Relaxed structures from a DFT study of the solute W on the (111) surface of Cu (Fm-3m); unreconstructed, with the A step (close-packed, with a square microfacet), on the vicinal (557) surface with terraces 12.4 Å wide, one W per 7.6 Å of step

They can include metastable forms, forms that only their symmetry keeps from distorting, and reference structures, such as a clean host or a free molecule. Many lattices were held, and may come from another functional.

A slab (83 Cu and 1 W atoms), relaxed in PBEsol with the first 42 atoms held:
84
Lattice="7.5721 0 0 3.786 12.5568 0 0 0 23.7" pbc="T T F"
Cu 3.155 8.561 5.507
Cu 5.679 8.561 5.507
Cu 8.203 8.561 5.507
Cu 4.417 10.718 5.866
Cu 6.941 10.718 5.866
Cu 9.465 10.718 5.866
Cu 1.893 0.317 6.224
Cu 4.417 0.317 6.224
Cu 6.941 0.317 6.224
Cu 3.155 2.473 6.583
Cu 5.679 2.473 6.583
Cu 8.203 2.473 6.583
Cu 1.893 4.63 6.942
Cu 4.417 4.63 6.942
Cu 6.941 4.63 6.942
Cu 3.155 6.786 7.301
Cu 5.679 6.786 7.301
Cu 8.203 6.786 7.301
Cu 4.417 8.942 7.659
Cu 6.941 8.942 7.659
Cu 9.465 8.942 7.659
Cu 5.679 11.098 8.018
Cu 8.203 11.098 8.018
Cu 10.727 11.098 8.018
Cu 0.631 0.698 8.377
Cu 3.155 0.698 8.377
Cu 5.679 0.698 8.377
Cu 1.893 2.854 8.736
Cu 4.417 2.854 8.736
Cu 6.941 2.854 8.736
Cu 3.155 5.01 9.094
Cu 5.679 5.01 9.094
Cu 8.203 5.01 9.094
Cu 4.417 7.166 9.453
Cu 6.941 7.166 9.453
Cu 9.465 7.166 9.453
Cu 3.155 9.322 9.812
Cu 5.679 9.322 9.812
Cu 8.203 9.322 9.812
Cu 4.417 11.479 10.171
Cu 6.941 11.479 10.171
Cu 9.465 11.479 10.171
Cu 1.893 1.074 10.512
Cu 4.417 1.074 10.512
Cu 6.941 1.084 10.5
Cu 3.155 3.236 10.864
Cu 5.68 3.239 10.865
Cu 8.202 3.239 10.865
Cu 1.895 5.403 11.242
Cu 4.415 5.403 11.242
Cu 6.941 5.406 11.244
Cu 3.155 7.543 11.623
Cu 5.677 7.541 11.614
Cu 8.205 7.541 11.614
Cu 4.427 9.703 11.936
Cu 9.455 9.703 11.936
Cu 6.941 9.702 11.961
Cu 5.682 11.86 12.322
Cu 8.2 11.86 12.322
Cu 10.727 11.881 12.294
Cu 0.634 1.465 12.646
Cu 3.155 1.465 12.648
Cu 5.676 1.465 12.646
Cu 6.941 3.629 12.988
Cu 1.892 3.652 12.99
Cu 4.418 3.652 12.99
Cu 3.155 5.805 13.443
Cu 5.693 5.793 13.437
Cu 8.189 5.793 13.437
Cu 4.435 7.924 13.791
Cu 6.941 7.947 13.758
Cu 9.447 7.924 13.791
W 3.155 10.099 14.077
Cu 5.69 10.082 14.143
Cu 8.192 10.082 14.143
Cu 4.431 12.249 14.492
Cu 6.941 12.236 14.456
Cu 9.451 12.249 14.492
Cu 1.904 1.82 14.774
Cu 4.406 1.82 14.774
Cu 6.941 1.8 14.781
Cu 5.681 3.905 15.047
Cu 8.201 3.905 15.047
Cu 3.155 3.93 15.06

A slab (83 Cu and 1 W atoms), relaxed in PBEsol with the first 42 atoms held:
84
Lattice="7.5721 0 0 3.786 12.5568 0 0 0 23.7" pbc="T T F"
Cu 3.155 8.561 5.507
Cu 5.679 8.561 5.507
Cu 8.203 8.561 5.507
Cu 4.417 10.718 5.866
Cu 6.941 10.718 5.866
Cu 9.465 10.718 5.866
Cu 1.893 0.317 6.224
Cu 4.417 0.317 6.224
Cu 6.941 0.317 6.224
Cu 3.155 2.473 6.583
Cu 5.679 2.473 6.583
Cu 8.203 2.473 6.583
Cu 1.893 4.63 6.942
Cu 4.417 4.63 6.942
Cu 6.941 4.63 6.942
Cu 3.155 6.786 7.301
Cu 5.679 6.786 7.301
Cu 8.203 6.786 7.301
Cu 4.417 8.942 7.659
Cu 6.941 8.942 7.659
Cu 9.465 8.942 7.659
Cu 5.679 11.098 8.018
Cu 8.203 11.098 8.018
Cu 10.727 11.098 8.018
Cu 0.631 0.698 8.377
Cu 3.155 0.698 8.377
Cu 5.679 0.698 8.377
Cu 1.893 2.854 8.736
Cu 4.417 2.854 8.736
Cu 6.941 2.854 8.736
Cu 3.155 5.01 9.094
Cu 5.679 5.01 9.094
Cu 8.203 5.01 9.094
Cu 4.417 7.166 9.453
Cu 6.941 7.166 9.453
Cu 9.465 7.166 9.453
Cu 3.155 9.322 9.812
Cu 5.679 9.322 9.812
Cu 8.203 9.322 9.812
Cu 4.417 11.479 10.171
Cu 6.941 11.479 10.171
Cu 9.465 11.479 10.171
Cu 1.895 1.075 10.507
Cu 4.417 1.077 10.508
Cu 6.939 1.075 10.507
Cu 3.155 3.235 10.86
Cu 5.679 3.235 10.86
Cu 8.203 3.23 10.862
Cu 4.417 5.405 11.242
Cu 1.891 5.401 11.263
Cu 6.943 5.401 11.263
Cu 3.16 7.554 11.612
Cu 5.674 7.554 11.612
Cu 8.203 7.555 11.603
Cu 4.417 9.712 11.956
Cu 6.939 9.706 11.953
Cu 9.467 9.706 11.953
Cu 5.681 11.869 12.304
Cu 8.203 11.855 12.305
Cu 10.725 11.869 12.304
Cu 0.631 1.457 12.648
Cu 3.167 1.459 12.64
Cu 5.667 1.459 12.64
Cu 1.906 3.608 12.992
Cu 6.928 3.608 12.992
Cu 4.417 3.659 12.993
Cu 3.171 5.836 13.453
Cu 5.663 5.836 13.453
W 8.203 5.801 13.529
Cu 4.417 7.98 13.764
Cu 6.932 7.983 13.783
Cu 9.474 7.983 13.783
Cu 3.162 10.12 14.088
Cu 5.672 10.12 14.088
Cu 8.203 10.106 14.095
Cu 4.417 12.245 14.448
Cu 6.946 12.234 14.433
Cu 9.46 12.234 14.433
Cu 1.902 1.785 14.781
Cu 4.417 1.824 14.769
Cu 6.932 1.785 14.781
Cu 3.134 3.94 15.056
Cu 5.7 3.94 15.056
Cu 8.203 3.863 15.131

A slab (83 Cu and 1 W atoms, net moment 1.4 μB), relaxed in PBEsol with the first 42 atoms held:
84
Lattice="7.5721 0 0 3.786 12.5568 0 0 0 23.7" pbc="T T F"
Cu 3.155 8.561 5.507
Cu 5.679 8.561 5.507
Cu 8.203 8.561 5.507
Cu 4.417 10.718 5.866
Cu 6.941 10.718 5.866
Cu 9.465 10.718 5.866
Cu 1.893 0.317 6.224
Cu 4.417 0.317 6.224
Cu 6.941 0.317 6.224
Cu 3.155 2.473 6.583
Cu 5.679 2.473 6.583
Cu 8.203 2.473 6.583
Cu 1.893 4.63 6.942
Cu 4.417 4.63 6.942
Cu 6.941 4.63 6.942
Cu 3.155 6.786 7.301
Cu 5.679 6.786 7.301
Cu 8.203 6.786 7.301
Cu 4.417 8.942 7.659
Cu 6.941 8.942 7.659
Cu 9.465 8.942 7.659
Cu 5.679 11.098 8.018
Cu 8.203 11.098 8.018
Cu 10.727 11.098 8.018
Cu 0.631 0.698 8.377
Cu 3.155 0.698 8.377
Cu 5.679 0.698 8.377
Cu 1.893 2.854 8.736
Cu 4.417 2.854 8.736
Cu 6.941 2.854 8.736
Cu 3.155 5.01 9.094
Cu 5.679 5.01 9.094
Cu 8.203 5.01 9.094
Cu 4.417 7.166 9.453
Cu 6.941 7.166 9.453
Cu 9.465 7.166 9.453
Cu 3.155 9.322 9.812
Cu 5.679 9.322 9.812
Cu 8.203 9.322 9.812
Cu 4.417 11.479 10.171
Cu 6.941 11.479 10.171
Cu 9.465 11.479 10.171
Cu 1.893 1.077 10.514
Cu 4.417 1.077 10.511
Cu 6.941 1.077 10.514
Cu 3.163 3.235 10.854
Cu 5.671 3.235 10.854
Cu 8.203 3.238 10.852
Cu 1.899 5.407 11.235
Cu 6.935 5.407 11.235
Cu 4.417 5.406 11.261
Cu 3.155 7.541 11.618
Cu 5.679 7.541 11.618
Cu 8.203 7.558 11.591
Cu 4.417 9.705 11.953
Cu 6.941 9.711 11.953
Cu 9.465 9.711 11.953
Cu 5.676 11.875 12.307
Cu 8.203 11.876 12.306
Cu 10.731 11.875 12.307
Cu 0.631 1.481 12.655
Cu 3.156 1.473 12.655
Cu 5.678 1.473 12.655
Cu 1.908 3.65 12.964
Cu 4.417 3.646 12.997
Cu 6.927 3.65 12.964
Cu 8.203 5.845 13.416
Cu 3.154 5.804 13.49
Cu 5.68 5.804 13.49
Cu 4.417 7.957 13.742
Cu 6.941 7.963 13.742
Cu 9.465 7.963 13.742
Cu 3.156 10.098 14.083
Cu 5.678 10.098 14.083
Cu 8.203 10.092 14.085
Cu 4.417 12.232 14.44
Cu 6.943 12.218 14.432
Cu 9.464 12.218 14.432
Cu 1.892 1.804 14.807
Cu 4.417 1.774 14.794
Cu 6.942 1.804 14.807
Cu 3.177 3.889 15.103
Cu 5.657 3.889 15.103
W 8.203 3.986 15.07

A slab (84 Cu and 1 W atoms, net moment 2.3 μB), relaxed in PBEsol with the first 42 atoms held:
85
Lattice="7.5721 0 0 3.786 12.5568 0 0 0 23.7" pbc="T T F"
Cu 3.155 8.561 5.507
Cu 5.679 8.561 5.507
Cu 8.203 8.561 5.507
Cu 4.417 10.718 5.866
Cu 6.941 10.718 5.866
Cu 9.465 10.718 5.866
Cu 1.893 0.317 6.224
Cu 4.417 0.317 6.224
Cu 6.941 0.317 6.224
Cu 3.155 2.473 6.583
Cu 5.679 2.473 6.583
Cu 8.203 2.473 6.583
Cu 1.893 4.63 6.942
Cu 4.417 4.63 6.942
Cu 6.941 4.63 6.942
Cu 3.155 6.786 7.301
Cu 5.679 6.786 7.301
Cu 8.203 6.786 7.301
Cu 4.417 8.942 7.659
Cu 6.941 8.942 7.659
Cu 9.465 8.942 7.659
Cu 5.679 11.098 8.018
Cu 8.203 11.098 8.018
Cu 10.727 11.098 8.018
Cu 0.631 0.698 8.377
Cu 3.155 0.698 8.377
Cu 5.679 0.698 8.377
Cu 1.893 2.854 8.736
Cu 4.417 2.854 8.736
Cu 6.941 2.854 8.736
Cu 3.155 5.01 9.094
Cu 5.679 5.01 9.094
Cu 8.203 5.01 9.094
Cu 4.417 7.166 9.453
Cu 6.941 7.166 9.453
Cu 9.465 7.166 9.453
Cu 3.155 9.322 9.812
Cu 5.679 9.322 9.812
Cu 8.203 9.322 9.812
Cu 4.417 11.479 10.171
Cu 6.941 11.479 10.171
Cu 9.465 11.479 10.171
Cu 1.89 1.076 10.513
Cu 4.42 1.076 10.513
Cu 6.941 1.08 10.515
Cu 3.155 3.231 10.864
Cu 5.679 3.238 10.866
Cu 8.203 3.238 10.866
Cu 1.903 5.397 11.223
Cu 4.407 5.397 11.223
Cu 6.941 5.406 11.233
Cu 3.155 7.548 11.638
Cu 5.676 7.555 11.597
Cu 8.207 7.555 11.597
Cu 4.418 9.701 11.969
Cu 6.941 9.711 11.952
Cu 9.464 9.701 11.969
Cu 5.678 11.867 12.306
Cu 8.204 11.867 12.306
Cu 10.727 11.867 12.305
Cu 3.155 1.47 12.649
Cu 0.629 1.477 12.655
Cu 5.681 1.477 12.655
Cu 1.895 3.637 12.993
Cu 4.415 3.637 12.993
Cu 6.941 3.652 12.986
Cu 3.155 5.803 13.428
Cu 5.607 5.814 13.374
Cu 8.275 5.814 13.374
Cu 4.424 7.959 13.8
Cu 6.941 7.977 13.772
Cu 9.458 7.959 13.8
Cu 3.155 10.103 14.096
Cu 5.681 10.106 14.1
Cu 8.201 10.106 14.1
Cu 4.417 12.243 14.43
Cu 6.941 12.236 14.432
Cu 9.465 12.243 14.43
Cu 1.892 1.813 14.776
Cu 4.418 1.813 14.776
Cu 6.941 1.831 14.776
Cu 3.155 3.917 15.074
Cu 5.661 3.96 15.105
Cu 8.221 3.96 15.105
W 6.941 6.09 15.397

A slab (84 Cu and 1 W atoms, net moment 3.1 μB), relaxed in PBEsol with the first 42 atoms held:
85
Lattice="7.5721 0 0 3.786 12.5568 0 0 0 23.7" pbc="T T F"
Cu 3.155 8.561 5.507
Cu 5.679 8.561 5.507
Cu 8.203 8.561 5.507
Cu 4.417 10.718 5.866
Cu 6.941 10.718 5.866
Cu 9.465 10.718 5.866
Cu 1.893 0.317 6.224
Cu 4.417 0.317 6.224
Cu 6.941 0.317 6.224
Cu 3.155 2.473 6.583
Cu 5.679 2.473 6.583
Cu 8.203 2.473 6.583
Cu 1.893 4.63 6.942
Cu 4.417 4.63 6.942
Cu 6.941 4.63 6.942
Cu 3.155 6.786 7.301
Cu 5.679 6.786 7.301
Cu 8.203 6.786 7.301
Cu 4.417 8.942 7.659
Cu 6.941 8.942 7.659
Cu 9.465 8.942 7.659
Cu 5.679 11.098 8.018
Cu 8.203 11.098 8.018
Cu 10.727 11.098 8.018
Cu 0.631 0.698 8.377
Cu 3.155 0.698 8.377
Cu 5.679 0.698 8.377
Cu 1.893 2.854 8.736
Cu 4.417 2.854 8.736
Cu 6.941 2.854 8.736
Cu 3.155 5.01 9.094
Cu 5.679 5.01 9.094
Cu 8.203 5.01 9.094
Cu 4.417 7.166 9.453
Cu 6.941 7.166 9.453
Cu 9.465 7.166 9.453
Cu 3.155 9.322 9.812
Cu 5.679 9.322 9.812
Cu 8.203 9.322 9.812
Cu 4.417 11.479 10.171
Cu 6.941 11.479 10.171
Cu 9.465 11.479 10.171
Cu 1.892 1.082 10.513
Cu 4.417 1.073 10.518
Cu 6.942 1.082 10.513
Cu 3.157 3.238 10.869
Cu 5.677 3.238 10.869
Cu 8.203 3.238 10.873
Cu 1.899 5.404 11.246
Cu 4.417 5.408 11.245
Cu 6.935 5.404 11.246
Cu 8.203 7.53 11.622
Cu 3.17 7.55 11.642
Cu 5.664 7.55 11.642
Cu 4.417 9.708 11.925
Cu 6.959 9.692 11.903
Cu 9.448 9.692 11.903
Cu 5.675 11.881 12.295
Cu 8.203 11.853 12.325
Cu 10.732 11.881 12.295
Cu 0.631 1.446 12.672
Cu 3.155 1.462 12.658
Cu 5.679 1.462 12.658
Cu 1.895 3.645 12.993
Cu 6.94 3.645 12.993
Cu 4.417 3.651 12.99
Cu 8.203 5.798 13.441
Cu 3.167 5.817 13.45
Cu 5.667 5.817 13.45
Cu 6.945 7.937 13.762
Cu 9.461 7.937 13.762
Cu 4.417 8.005 13.906
Cu 5.809 10.11 13.976
Cu 10.597 10.11 13.976
Cu 8.203 10.084 14.075
Cu 6.943 12.235 14.463
Cu 9.463 12.235 14.463
Cu 4.417 12.123 14.566
Cu 1.882 1.776 14.784
Cu 4.417 1.796 14.779
Cu 6.953 1.776 14.784
Cu 3.152 3.892 15.046
Cu 5.682 3.892 15.046
Cu 8.203 3.891 15.049
W 4.417 9.794 15.87

A slab (84 Cu and 1 W atoms, net moment 3.2 μB), relaxed in PBEsol with the first 42 atoms held:
85
Lattice="7.5721 0 0 3.786 12.5568 0 0 0 23.7" pbc="T T F"
Cu 3.155 8.561 5.507
Cu 5.679 8.561 5.507
Cu 8.203 8.561 5.507
Cu 4.417 10.718 5.866
Cu 6.941 10.718 5.866
Cu 9.465 10.718 5.866
Cu 1.893 0.317 6.224
Cu 4.417 0.317 6.224
Cu 6.941 0.317 6.224
Cu 3.155 2.473 6.583
Cu 5.679 2.473 6.583
Cu 8.203 2.473 6.583
Cu 1.893 4.63 6.942
Cu 4.417 4.63 6.942
Cu 6.941 4.63 6.942
Cu 3.155 6.786 7.301
Cu 5.679 6.786 7.301
Cu 8.203 6.786 7.301
Cu 4.417 8.942 7.659
Cu 6.941 8.942 7.659
Cu 9.465 8.942 7.659
Cu 5.679 11.098 8.018
Cu 8.203 11.098 8.018
Cu 10.727 11.098 8.018
Cu 0.631 0.698 8.377
Cu 3.155 0.698 8.377
Cu 5.679 0.698 8.377
Cu 1.893 2.854 8.736
Cu 4.417 2.854 8.736
Cu 6.941 2.854 8.736
Cu 3.155 5.01 9.094
Cu 5.679 5.01 9.094
Cu 8.203 5.01 9.094
Cu 4.417 7.166 9.453
Cu 6.941 7.166 9.453
Cu 9.465 7.166 9.453
Cu 3.155 9.322 9.812
Cu 5.679 9.322 9.812
Cu 8.203 9.322 9.812
Cu 4.417 11.479 10.171
Cu 6.941 11.479 10.171
Cu 9.465 11.479 10.171
Cu 1.893 1.072 10.514
Cu 4.418 1.078 10.511
Cu 6.94 1.078 10.511
Cu 3.154 3.237 10.866
Cu 5.679 3.232 10.868
Cu 8.204 3.237 10.866
Cu 1.893 5.408 11.246
Cu 4.421 5.402 11.241
Cu 6.938 5.402 11.241
Cu 3.166 7.542 11.601
Cu 5.679 7.545 11.65
Cu 8.192 7.542 11.601
Cu 4.422 9.695 11.941
Cu 6.936 9.695 11.941
Cu 9.465 9.707 11.928
Cu 5.679 11.851 12.314
Cu 8.206 11.869 12.299
Cu 10.724 11.869 12.299
Cu 0.63 1.464 12.647
Cu 3.156 1.464 12.647
Cu 5.679 1.449 12.662
Cu 1.893 3.643 12.986
Cu 4.42 3.645 12.987
Cu 6.938 3.645 12.987
Cu 3.165 5.79 13.435
Cu 5.679 5.817 13.446
Cu 8.193 5.79 13.435
Cu 9.465 7.888 13.693
Cu 4.397 7.958 13.813
Cu 6.962 7.958 13.813
Cu 3.229 10.137 14.058
Cu 5.679 10.099 14.095
Cu 8.129 10.137 14.058
Cu 4.424 12.252 14.44
Cu 6.934 12.252 14.44
Cu 9.465 12.18 14.506
Cu 1.893 1.805 14.774
Cu 4.425 1.793 14.777
Cu 6.933 1.793 14.777
Cu 3.158 3.897 15.046
Cu 5.679 3.908 15.045
Cu 8.201 3.897 15.046
W 9.465 9.11 15.782
